Relaxed structures: F-43m LiZnN(100) on Fm-3m YN(100)

2 cells of LiZnN(100) on 2 of YN(100), with [011] along [011]; the film is strained by +0.5% and +0.5% in the plane and −0.1% along its normal. The learned potential PET-MAD placed the film on the substrate, for up to three pairs of terminations. DFT then relaxed up to 6 Å on each side of the interface, with the rest of the substrate held and the rest of the film rigid, and the same atoms of each slab alone.

The interface (18 Li, 38 N, 20 Y and 18 Zn atoms), relaxed in r2SCAN+rVV10:
94
Lattice="3.4554 0 0 0 6.9108 0 0 0 60.48" pbc="T T F"
Y 1.728 1.726 7.797
N 3.451 3.452 7.834
Y 1.728 5.181 7.797
N 3.451 6.907 7.834
Y 0.003 0 10.179
N 1.723 1.727 10.161
Y 0.003 3.456 10.179
N 1.723 5.182 10.161
N 0 0 12.632
Y 1.728 1.728 12.632
N 0 3.455 12.632
Y 1.728 5.183 12.632
Y 0 0 15.075
N 1.728 1.728 15.075
Y 0 3.455 15.075
N 1.728 5.183 15.075
N 0 0 17.518
Y 1.728 1.728 17.518
N 0 3.455 17.518
Y 1.728 5.183 17.518
Y 0 0 19.962
N 1.728 1.728 19.962
Y 0 3.455 19.962
N 1.728 5.183 19.962
N 0 0 22.405
Y 1.728 1.728 22.405
N 0 3.455 22.405
Y 1.728 5.183 22.405
Y 0 0 24.848
N 1.728 1.728 24.848
Y 0 3.455 24.848
N 1.728 5.183 24.848
N 0 0.003 27.288
Y 1.728 1.695 27.281
N 0 3.467 27.307
Y 1.728 5.2 27.293
N 1.728 1.769 29.638
Y 0 3.388 29.662
N 1.728 5.221 29.66
Y 0 0.019 29.862
Zn 1.728 4.806 31.548
Li 1.728 1.514 31.572
N 0.001 0.559 32.253
N 0 4.013 32.294
Zn 0.001 2.232 33.416
Zn 0.001 5.792 33.43
Li 1.729 0.482 33.482
Li 1.73 3.947 33.664
N 1.727 2.261 34.698
N 1.727 5.715 34.711
Zn 1.727 0.54 35.913
Li 3.454 2.264 35.873
Li 3.454 5.724 35.881
Zn 1.727 3.997 35.964
N 3.454 0.539 37.127
N 3.454 3.994 37.127
Li 1.727 0.539 38.34
Zn 3.454 2.266 38.34
Li 1.727 3.994 38.34
Zn 3.454 5.722 38.34
N 1.727 2.266 39.554
N 1.727 5.722 39.554
Zn 1.727 0.539 40.768
Li 3.454 2.266 40.768
Zn 1.727 3.994 40.768
Li 3.454 5.722 40.768
N 3.454 0.539 41.982
N 3.454 3.994 41.982
Li 1.727 0.539 43.196
Zn 3.454 2.266 43.196
Li 1.727 3.994 43.196
Zn 3.454 5.722 43.196
N 1.727 2.266 44.409
N 1.727 5.722 44.409
Zn 1.727 0.539 45.623
Li 3.454 2.266 45.623
Zn 1.727 3.994 45.623
Li 3.454 5.722 45.623
N 3.454 0.539 46.837
N 3.454 3.994 46.837
Zn 3.453 5.714 47.933
Li 1.726 3.986 48.042
Li 1.726 0.552 48.106
Zn 3.454 2.278 48.146
N 1.726 5.728 49.183
N 1.726 2.317 49.335
Li 3.454 5.921 50.138
Zn 1.726 4.11 50.446
Zn 1.725 0.622 50.644
Li 3.455 2.306 50.75
N 3.453 0.521 51.604
N 3.454 3.994 51.798
Zn 3.45 5.765 52.38
Li 1.728 3.226 52.692

The strained slab of F-43m LiZnN(100) alone (18 Li, 18 N and 18 Zn atoms), relaxed in r2SCAN+rVV10:
54
Lattice="3.4554 0 0 0 6.9108 0 0 0 35.84" pbc="T T F"
Zn 3.455 3.996 7.162
N 1.727 3.997 7.584
Li 1.724 1.709 7.697
Li 1.731 6.291 7.696
N 3.454 0.545 8.19
Li 1.728 4.001 9.528
Zn 3.451 1.81 9.675
Zn 0.004 6.193 9.676
N 1.725 2.323 10.747
N 1.728 5.68 10.747
Zn 1.726 0.546 11.852
Li 3.454 2.311 12
Zn 1.725 4.001 11.953
Li 3.452 5.691 12.001
N 3.453 0.546 13.155
N 3.453 4.002 13.155
Li 1.725 0.546 14.369
Zn 3.453 2.274 14.369
Li 1.725 4.002 14.369
Zn 3.453 5.73 14.369
N 1.725 2.274 15.582
N 1.725 5.73 15.582
Zn 1.725 0.546 16.796
Li 3.453 2.274 16.796
Zn 1.725 4.002 16.796
Li 3.453 5.73 16.796
N 3.453 0.546 18.01
N 3.453 4.002 18.01
Li 1.725 0.546 19.224
Zn 3.453 2.274 19.224
Li 1.725 4.002 19.224
Zn 3.453 5.73 19.224
N 1.725 2.274 20.438
N 1.725 5.73 20.438
Zn 1.725 0.546 21.651
Li 3.453 2.274 21.651
Zn 1.725 4.002 21.651
Li 3.453 5.73 21.651
N 3.453 0.546 22.865
N 3.453 4.002 22.865
Zn 3.451 5.722 23.961
Li 1.724 0.56 24.135
Li 1.724 3.993 24.07
Zn 3.452 2.286 24.174
N 1.725 5.736 25.211
N 1.725 2.325 25.364
Li 3.453 5.929 26.166
Zn 1.724 4.118 26.475
Zn 1.724 0.629 26.672
Li 3.453 2.314 26.779
N 3.452 0.529 27.633
N 3.452 4.002 27.827
Zn 3.448 5.773 28.408
Li 1.727 3.234 28.72
